Relaxed surfaces of Ho3Ta4Er3B20 (P6/mmm)

Miller indices refer to the conventional cell with roughly a = 3.1 Å, c = 36.4 Å. A slab's termination, or an adsorbate's site, needn't be the most stable one. Unless it was free, the lattice is the bulk crystal's, which may come from another functional.

A (0001) slab with B8Ho3Ta2 beyond the crystal's formula (B28Er3Ho6Ta6), relaxed in r2SCAN+rVV10:
43
Lattice="3.1481 0 0 -1.5741 2.7263 0 0 0 66.0433" pbc="T T F"
Ho 0 0 7.776
B 1.574 0.909 9.622
B 0 1.818 9.622
Ta 0 0 11.267
B 1.574 0.909 12.91
B 0 1.818 12.91
Ho 0 0 14.85
B 1.574 0.909 16.794
B 0 1.818 16.794
Ta 0 0 18.437
B 1.574 0.909 20.086
B 0 1.818 20.086
Ho 0 0 22.021
B 1.574 0.909 23.968
B 0 1.818 23.968
Er 0 0 25.892
B 1.574 0.909 27.803
B 0 1.818 27.803
Ta 0 0 29.454
B 1.574 0.909 31.101
B 0 1.818 31.101
Er 0 0 33.022
B 1.574 0.909 34.943
B 0 1.818 34.943
Ta 0 0 36.589
B 1.574 0.909 38.24
B 0 1.818 38.24
Er 0 0 40.151
B 1.574 0.909 42.076
B 0 1.818 42.076
Ho 0 0 44.022
B 1.574 0.909 45.957
B 0 1.818 45.957
Ta 0 0 47.606
B 1.574 0.909 49.249
B 0 1.818 49.249
Ho 0 0 51.193
B 1.574 0.909 53.133
B 0 1.818 53.133
Ta 0 0 54.776
B 1.574 0.909 56.422
B 0 1.818 56.422
Ho 0 0 58.268

A (0001) slab with Ho beyond the crystal's formula (B20Er3Ho4Ta4), relaxed in r2SCAN+rVV10:
31
Lattice="3.1481 0 0 -1.5741 2.7263 0 0 0 51.6972" pbc="T T F"
Ho 0 0 7.766
B 1.574 0.909 9.616
B 0 1.818 9.616
Ta 0 0 11.262
B 1.574 0.909 12.909
B 0 1.818 12.909
Ho 0 0 14.849
B 1.574 0.909 16.791
B 0 1.818 16.791
Er 0 0 18.718
B 1.574 0.909 20.629
B 0 1.818 20.629
Ta 0 0 22.28
B 1.574 0.909 23.927
B 0 1.818 23.927
Er 0 0 25.849
B 1.574 0.909 27.77
B 0 1.818 27.77
Ta 0 0 29.417
B 1.574 0.909 31.068
B 0 1.818 31.068
Er 0 0 32.979
B 1.574 0.909 34.906
B 0 1.818 34.906
Ho 0 0 36.848
B 1.574 0.909 38.788
B 0 1.818 38.788
Ta 0 0 40.435
B 1.574 0.909 42.081
B 0 1.818 42.081
Ho 0 0 43.931

A (0001) slab with B8Er3Ta2 beyond the crystal's formula (B28Er6Ho3Ta6), relaxed in r2SCAN+rVV10:
43
Lattice="3.1481 0 0 -1.5741 2.7263 0 0 0 65.9649" pbc="T T F"
Er 0 0 7.777
B 1.574 0.909 9.611
B 0 1.818 9.611
Ta 0 0 11.259
B 1.574 0.909 12.903
B 0 1.818 12.903
Er 0 0 14.821
B 1.574 0.909 16.74
B 0 1.818 16.74
Ta 0 0 18.385
B 1.574 0.909 20.035
B 0 1.818 20.035
Er 0 0 21.948
B 1.574 0.909 23.869
B 0 1.818 23.869
Ho 0 0 25.817
B 1.574 0.909 27.748
B 0 1.818 27.748
Ta 0 0 29.396
B 1.574 0.909 31.041
B 0 1.818 31.041
Ho 0 0 32.982
B 1.574 0.909 34.924
B 0 1.818 34.924
Ta 0 0 36.569
B 1.574 0.909 38.217
B 0 1.818 38.217
Ho 0 0 40.148
B 1.574 0.909 42.096
B 0 1.818 42.096
Er 0 0 44.016
B 1.574 0.909 45.929
B 0 1.818 45.929
Ta 0 0 47.58
B 1.574 0.909 49.224
B 0 1.818 49.224
Er 0 0 51.144
B 1.574 0.909 53.062
B 0 1.818 53.062
Ta 0 0 54.706
B 1.574 0.909 56.354
B 0 1.818 56.354
Er 0 0 58.187

A (0001) slab with Er beyond the crystal's formula (B20Er4Ho3Ta4), relaxed in r2SCAN+rVV10:
31
Lattice="3.1481 0 0 -1.5741 2.7263 0 0 0 51.6972" pbc="T T F"
Er 0 0 7.757
B 1.574 0.909 9.595
B 0 1.818 9.595
Ta 0 0 11.243
B 1.574 0.909 12.891
B 0 1.818 12.891
Er 0 0 14.808
B 1.574 0.909 16.727
B 0 1.818 16.727
Ho 0 0 18.678
B 1.574 0.909 20.61
B 0 1.818 20.61
Ta 0 0 22.259
B 1.574 0.909 23.905
B 0 1.818 23.905
Ho 0 0 25.849
B 1.574 0.909 27.792
B 0 1.818 27.792
Ta 0 0 29.438
B 1.574 0.909 31.087
B 0 1.818 31.087
Ho 0 0 33.02
B 1.574 0.909 34.97
B 0 1.818 34.97
Er 0 0 36.889
B 1.574 0.909 38.806
B 0 1.818 38.806
Ta 0 0 40.455
B 1.574 0.909 42.102
B 0 1.818 42.102
Er 0 0 43.94

A (0001) slab with B12Er3Ho2Ta2 beyond the crystal's formula (B32Er6Ho5Ta6), relaxed in r2SCAN+rVV10:
49
Lattice="3.1481 0 0 -1.5741 2.7263 0 0 0 73.7083" pbc="T T F"
Ho 0 0 7.728
B 1.574 0.909 9.614
B 0 1.818 9.614
Er 0 0 11.553
B 1.574 0.909 13.46
B 0 1.818 13.46
Ta 0 0 15.11
B 1.574 0.909 16.757
B 0 1.818 16.757
Er 0 0 18.679
B 1.574 0.909 20.6
B 0 1.818 20.6
Ta 0 0 22.247
B 1.574 0.909 23.897
B 0 1.818 23.897
Er 0 0 25.811
B 1.574 0.909 27.734
B 0 1.818 27.734
Ho 0 0 29.682
B 1.574 0.909 31.616
B 0 1.818 31.616
Ta 0 0 33.265
B 1.574 0.909 34.911
B 0 1.818 34.911
Ho 0 0 36.854
B 1.574 0.909 38.798
B 0 1.818 38.798
Ta 0 0 40.444
B 1.574 0.909 42.093
B 0 1.818 42.093
Ho 0 0 44.026
B 1.574 0.909 45.974
B 0 1.818 45.974
Er 0 0 47.898
B 1.574 0.909 49.811
B 0 1.818 49.811
Ta 0 0 51.462
B 1.574 0.909 53.108
B 0 1.818 53.108
Er 0 0 55.03
B 1.574 0.909 56.952
B 0 1.818 56.952
Ta 0 0 58.598
B 1.574 0.909 60.248
B 0 1.818 60.248
Er 0 0 62.155
B 1.574 0.909 64.095
B 0 1.818 64.095
Ho 0 0 65.981

A (0001) slab with B12Er2Ho3Ta2 beyond the crystal's formula (B32Er5Ho6Ta6), relaxed in r2SCAN+rVV10:
49
Lattice="3.1481 0 0 -1.5741 2.7263 0 0 0 73.7866" pbc="T T F"
Er 0 0 7.699
B 1.574 0.909 9.566
B 0 1.818 9.566
Ho 0 0 11.533
B 1.574 0.909 13.463
B 0 1.818 13.463
Ta 0 0 15.112
B 1.574 0.909 16.758
B 0 1.818 16.758
Ho 0 0 18.704
B 1.574 0.909 20.649
B 0 1.818 20.649
Ta 0 0 22.295
B 1.574 0.909 23.945
B 0 1.818 23.945
Ho 0 0 25.881
B 1.574 0.909 27.83
B 0 1.818 27.83
Er 0 0 29.756
B 1.574 0.909 31.669
B 0 1.818 31.669
Ta 0 0 33.322
B 1.574 0.909 34.97
B 0 1.818 34.97
Er 0 0 36.893
B 1.574 0.909 38.817
B 0 1.818 38.817
Ta 0 0 40.465
B 1.574 0.909 42.117
B 0 1.818 42.117
Er 0 0 44.031
B 1.574 0.909 45.957
B 0 1.818 45.957
Ho 0 0 47.905
B 1.574 0.909 49.842
B 0 1.818 49.842
Ta 0 0 51.492
B 1.574 0.909 53.138
B 0 1.818 53.138
Ho 0 0 55.083
B 1.574 0.909 57.029
B 0 1.818 57.029
Ta 0 0 58.675
B 1.574 0.909 60.324
B 0 1.818 60.324
Ho 0 0 62.253
B 1.574 0.909 64.221
B 0 1.818 64.221
Er 0 0 66.087
